Relaxed structures: I-42d ZnGeP2(110) on Pa-3 MgSe2(100)

3 cells of ZnGeP2(110) on 3 of MgSe2(100), with [1-11] along [010]; the film is strained by +3.4% and −2.2% in the plane and −0.1% along its normal. The learned potential PET-MAD placed the film on the substrate, for up to three pairs of terminations. DFT then relaxed up to 6 Å on each side of the interface, with the rest of the substrate held and the rest of the film rigid, and the same atoms of each slab alone.

The interface (36 Ge, 36 Mg, 72 P, 72 Se and 36 Zn atoms), relaxed in r2SCAN+rVV10:
252
Lattice="6.4411 0 0 0 19.3233 0 0 0 56" pbc="T T F"
Se 5.731 0.814 7.532
Se 3.928 4.031 7.528
Se 5.731 7.255 7.532
Se 3.928 10.472 7.528
Se 5.731 13.696 7.532
Se 3.928 16.913 7.528
Mg 3.337 0.027 8.459
Mg 6.322 3.251 8.459
Mg 3.337 6.468 8.459
Mg 6.322 9.692 8.459
Mg 3.337 12.909 8.459
Mg 6.322 16.133 8.459
Se 2.534 2.607 8.85
Se 2.534 9.049 8.85
Se 2.534 15.489 8.85
Se 0.686 5.831 8.852
Se 0.686 12.272 8.852
Se 0.686 18.713 8.852
Se 5.732 2.509 10.883
Se 3.929 5.727 10.884
Se 5.732 8.95 10.883
Se 3.929 12.168 10.884
Se 5.732 15.391 10.883
Se 3.929 18.609 10.884
Mg 3.185 3.2 11.475
Mg 0.034 6.424 11.479
Mg 3.185 9.642 11.475
Mg 0.034 12.865 11.479
Mg 3.185 16.083 11.475
Mg 0.034 19.306 11.479
Se 2.534 0.686 12.203
Se 0.686 3.907 12.203
Se 2.534 7.127 12.203
Se 0.686 10.348 12.203
Se 2.534 13.568 12.203
Se 0.686 16.789 12.203
Se 5.755 0.686 14.052
Se 3.907 3.907 14.052
Se 5.755 7.127 14.052
Se 3.907 10.348 14.052
Se 5.755 13.568 14.052
Se 3.907 16.789 14.052
Mg 3.22 0 14.738
Mg 0 3.22 14.738
Mg 3.22 6.441 14.738
Mg 0 9.662 14.738
Mg 3.22 12.882 14.738
Mg 0 16.103 14.738
Se 2.534 2.534 15.424
Se 0.686 5.755 15.424
Se 2.534 8.976 15.424
Se 0.686 12.196 15.424
Se 2.534 15.417 15.424
Se 0.686 18.637 15.424
Se 5.755 2.534 17.272
Se 3.907 5.755 17.272
Se 5.755 8.976 17.272
Se 3.907 12.196 17.272
Se 5.755 15.417 17.272
Se 3.907 18.637 17.272
Mg 0 0 17.958
Mg 3.22 3.22 17.958
Mg 0 6.441 17.958
Mg 3.22 9.662 17.958
Mg 0 12.882 17.958
Mg 3.22 16.103 17.958
Se 2.534 0.686 18.645
Se 0.686 3.907 18.645
Se 2.534 7.127 18.645
Se 0.686 10.348 18.645
Se 2.534 13.568 18.645
Se 0.686 16.789 18.645
Se 4.033 10.314 20.418
Se 5.609 0.694 20.482
Se 3.83 3.907 20.476
Se 5.826 7.122 20.526
Se 5.808 13.596 20.471
Se 3.812 16.815 20.552
Mg 6.37 3.25 21.115
Mg 0.122 9.636 21.131
Mg 3.063 0.013 21.215
Mg 3.272 6.471 21.18
Mg 6.352 16.143 21.21
Mg 3.398 12.798 21.272
Se 0.832 12.185 21.707
Se 2.43 15.355 21.828
Se 2.435 2.577 21.887
Se 0.762 5.72 21.866
Se 2.688 9.023 21.877
Se 0.507 18.687 21.919
Se 5.431 2.687 23.609
Se 4.081 5.721 23.641
Se 6.08 8.936 23.677
Se 3.92 12.297 23.794
Se 3.496 18.653 23.785
Se 5.5 15.406 23.877
Mg 6.36 12.656 24.057
Mg 2.919 16.035 24.325
Mg 5.909 0.258 24.379
Mg 3.691 9.797 24.36
Mg 2.975 3.302 24.483
Mg 0.142 6.48 24.482
Se 2.81 7.246 24.91
Se 1.081 10.36 24.93
Se 2.07 0.797 25.024
Se 0.315 17.113 24.979
Se 0.298 3.826 25.234
Se 1.347 14.024 25.657
P 5.191 0.853 26.878
P 3.168 4.082 27.024
P 0.47 7.184 27.002
P 4.793 10.347 26.976
Ge 3.219 16.169 27
Ge 0.475 9.448 27.203
P 2.921 13.846 27.247
P 0.984 17.021 27.219
Zn 0.904 0.105 27.296
Ge 5.295 3.099 27.252
Zn 2.724 6.453 27.252
Zn 4.873 12.661 27.263
Zn 4.264 0.053 28.901
P 1.703 10.488 28.928
Ge 2.055 3.273 28.961
P 6.333 4.089 29.031
P 3.956 7.315 29.033
Ge 3.87 9.671 28.99
P 6.112 13.734 28.972
Ge 6.126 16.119 28.992
P 4.032 17.026 29.012
P 2.082 0.922 29.079
Zn 6.139 6.468 29.051
Zn 1.842 12.868 29.052
Ge 0.891 0.039 30.901
P 5.172 0.85 30.924
Zn 5.192 3.225 30.921
P 3.022 4.111 30.906
Ge 2.955 6.473 30.935
P 0.795 7.292 30.949
Zn 0.754 9.685 30.937
P 5.008 10.544 30.863
Ge 5.101 12.905 30.918
P 2.942 13.728 30.936
Zn 2.997 16.116 30.917
P 0.826 16.982 30.859
Ge 4.058 0.033 32.837
P 1.9 0.849 32.819
Zn 1.915 3.24 32.835
Ge 6.205 6.474 32.837
P 4.047 7.29 32.819
Zn 4.062 9.681 32.835
Ge 1.911 12.915 32.837
P 6.194 13.731 32.819
Zn 6.209 16.122 32.835
P 6.18 4.1 32.852
P 1.886 10.541 32.852
P 4.033 16.983 32.852
P 5.106 0.879 34.737
P 0.812 7.32 34.737
P 2.959 13.761 34.737
Zn 0.841 0.022 34.754
Ge 5.131 3.251 34.75
P 2.974 4.072 34.768
Zn 2.988 6.463 34.754
Ge 0.837 9.692 34.75
P 5.121 10.513 34.768
Zn 5.135 12.904 34.754
Ge 2.984 16.133 34.75
P 0.827 16.954 34.768
Zn 4.062 0.019 36.672
P 1.886 0.88 36.688
Ge 1.911 3.253 36.673
P 6.194 4.069 36.655
Zn 6.209 6.46 36.672
P 4.033 7.321 36.688
Ge 4.058 9.694 36.673
P 1.9 10.511 36.655
Zn 1.915 12.901 36.672
P 6.18 13.762 36.688
Ge 6.205 16.135 36.673
P 4.047 16.952 36.655
Ge 0.837 0.031 38.586
P 5.121 0.851 38.605
Zn 5.135 3.243 38.59
P 2.959 4.099 38.574
Ge 2.984 6.472 38.586
P 0.827 7.292 38.605
Zn 0.841 9.684 38.59
P 5.106 10.54 38.574
Ge 5.131 12.913 38.586
P 2.974 13.733 38.605
Zn 2.988 16.125 38.59
P 0.812 16.981 38.574
Ge 4.058 0.033 40.509
P 1.9 0.849 40.492
Zn 1.915 3.24 40.508
P 6.18 4.1 40.524
Ge 6.205 6.474 40.509
P 4.047 7.29 40.492
Zn 4.062 9.681 40.508
P 1.886 10.541 40.524
Ge 1.911 12.915 40.509
P 6.194 13.731 40.492
Zn 6.209 16.122 40.508
P 4.033 16.983 40.524
Zn 0.841 0.022 42.427
P 5.106 0.879 42.41
Ge 5.131 3.251 42.423
P 2.974 4.072 42.441
Zn 2.988 6.463 42.427
P 0.812 7.32 42.41
Ge 0.837 9.692 42.423
P 5.121 10.513 42.441
Zn 5.135 12.904 42.427
P 2.959 13.761 42.41
Ge 2.984 16.133 42.423
P 0.827 16.954 42.441
Zn 4.046 0.018 44.328
Ge 1.914 3.242 44.336
P 6.188 4.06 44.348
Zn 6.193 6.459 44.328
Ge 4.061 9.683 44.336
P 1.894 10.501 44.348
Zn 1.899 12.9 44.328
Ge 6.208 16.124 44.336
P 4.041 16.942 44.348
P 1.867 0.87 44.354
P 4.014 7.311 44.354
P 6.161 13.752 44.354
P 2.969 4.093 46.233
P 5.116 10.534 46.233
P 0.822 16.975 46.233
Ge 0.801 0.028 46.277
P 5.096 0.882 46.289
Ge 2.948 6.469 46.277
P 0.802 7.323 46.289
Ge 5.095 12.91 46.277
P 2.949 13.764 46.289
Zn 5.171 3.29 46.376
Zn 0.877 9.731 46.376
Zn 3.024 16.172 46.376
Zn 1.571 3.087 47.803
Ge 5.941 6.165 47.791
Zn 3.718 9.528 47.803
Ge 1.647 12.607 47.791
Zn 5.865 15.969 47.803
Ge 3.794 19.048 47.791
P 1.789 0.741 48.262
P 3.936 7.182 48.262
P 6.083 13.623 48.262
P 6.037 4.061 48.496
P 1.743 10.502 48.496
P 3.89 16.943 48.496

The strained slab of I-42d ZnGeP2(110) alone (36 Ge, 72 P and 36 Zn atoms), relaxed in r2SCAN+rVV10:
144
Lattice="6.4411 0 0 0 19.3233 0 0 0 35.84" pbc="T T F"
P 4.963 0.841 7.045
P 0.668 7.283 7.044
P 2.816 13.723 7.044
P 2.866 3.971 7.3
P 5.012 10.411 7.298
P 0.719 16.852 7.299
Ge 4.868 2.937 7.782
Zn 2.634 6.307 7.775
Ge 0.574 9.379 7.782
Zn 4.782 12.748 7.775
Ge 2.721 15.819 7.781
Zn 0.488 19.188 7.776
Zn 4.1 0.083 9.175
Zn 6.247 6.524 9.175
Zn 1.953 12.965 9.175
P 1.899 0.879 9.318
Ge 1.881 3.245 9.276
P 6.175 4.115 9.252
P 4.046 7.321 9.318
Ge 4.028 9.687 9.275
P 1.881 10.556 9.252
P 6.194 13.761 9.318
Ge 6.175 16.127 9.275
P 4.029 16.997 9.252
Ge 0.847 0.019 11.216
P 5.122 0.84 11.198
Zn 5.118 3.242 11.222
P 2.942 4.095 11.192
Ge 2.994 6.461 11.216
P 0.828 7.282 11.198
Zn 0.824 9.684 11.222
P 5.089 10.536 11.192
Ge 5.142 12.901 11.216
P 2.976 13.722 11.198
Zn 2.971 16.124 11.222
P 0.796 16.977 11.192
Ge 4.062 0.035 13.126
P 1.904 0.852 13.108
Zn 1.919 3.243 13.125
P 6.184 4.103 13.141
Ge 6.21 6.476 13.126
P 4.051 7.293 13.108
Zn 4.066 9.684 13.125
P 1.89 10.544 13.141
Ge 1.916 12.918 13.126
P 6.198 13.734 13.108
Zn 6.213 16.125 13.125
P 4.037 16.985 13.141
Zn 0.846 0.025 15.043
P 5.11 0.882 15.027
Ge 5.135 3.254 15.04
Zn 2.993 6.466 15.043
P 0.816 7.323 15.027
Ge 0.841 9.695 15.04
Zn 5.14 12.907 15.043
P 2.963 13.764 15.027
Ge 2.988 16.136 15.04
P 2.978 4.075 15.058
P 5.125 10.516 15.058
P 0.831 16.957 15.058
P 6.198 4.072 16.945
P 1.904 10.513 16.945
P 4.051 16.954 16.945
Zn 4.066 0.022 16.961
P 1.89 0.883 16.977
Ge 1.916 3.256 16.963
Zn 6.213 6.463 16.961
P 4.037 7.324 16.977
Ge 4.062 9.697 16.963
Zn 1.919 12.904 16.961
P 6.184 13.765 16.977
Ge 6.21 16.138 16.963
Ge 0.841 0.034 18.876
P 5.125 0.854 18.894
Zn 5.14 3.246 18.88
P 2.963 4.102 18.863
Ge 2.988 6.475 18.876
P 0.831 7.295 18.894
Zn 0.846 9.687 18.88
P 5.11 10.543 18.863
Ge 5.135 12.916 18.876
P 2.978 13.736 18.894
Zn 2.993 16.128 18.88
P 0.816 16.984 18.863
Ge 4.062 0.035 20.799
P 1.904 0.852 20.781
Zn 1.919 3.243 20.798
P 6.184 4.103 20.814
Ge 6.21 6.476 20.799
P 4.051 7.293 20.781
Zn 4.066 9.684 20.798
P 1.89 10.544 20.814
Ge 1.916 12.918 20.799
P 6.198 13.734 20.781
Zn 6.213 16.125 20.798
P 4.037 16.985 20.814
Zn 0.846 0.025 22.716
P 5.11 0.882 22.7
Ge 5.135 3.254 22.712
P 2.978 4.075 22.731
Zn 2.993 6.466 22.716
P 0.816 7.323 22.7
Ge 0.841 9.695 22.712
P 5.125 10.516 22.731
Zn 5.14 12.907 22.716
P 2.963 13.764 22.7
Ge 2.988 16.136 22.712
P 0.831 16.957 22.731
Zn 4.05 0.021 24.618
P 1.872 0.872 24.644
Ge 1.919 3.245 24.626
P 6.192 4.063 24.638
Zn 6.197 6.462 24.618
P 4.019 7.313 24.644
Ge 4.066 9.686 24.626
P 1.898 10.504 24.638
Zn 1.903 12.903 24.618
P 6.166 13.755 24.644
Ge 6.213 16.127 24.626
P 4.045 16.945 24.638
P 2.973 4.096 26.522
P 5.12 10.537 26.522
P 0.826 16.978 26.522
Ge 0.806 0.03 26.567
P 5.1 0.884 26.579
Ge 2.953 6.472 26.567
P 0.806 7.326 26.579
Ge 5.1 12.913 26.567
P 2.953 13.767 26.579
Zn 5.175 3.293 26.665
Zn 0.881 9.734 26.665
Zn 3.028 16.175 26.665
Zn 1.575 3.09 28.092
Ge 5.946 6.168 28.08
Zn 3.722 9.531 28.092
Ge 1.652 12.61 28.08
Zn 5.869 15.972 28.092
Ge 3.799 19.051 28.08
P 1.793 0.744 28.552
P 3.94 7.185 28.552
P 6.087 13.626 28.552
P 6.041 4.064 28.785
P 1.747 10.505 28.785
P 3.894 16.946 28.785
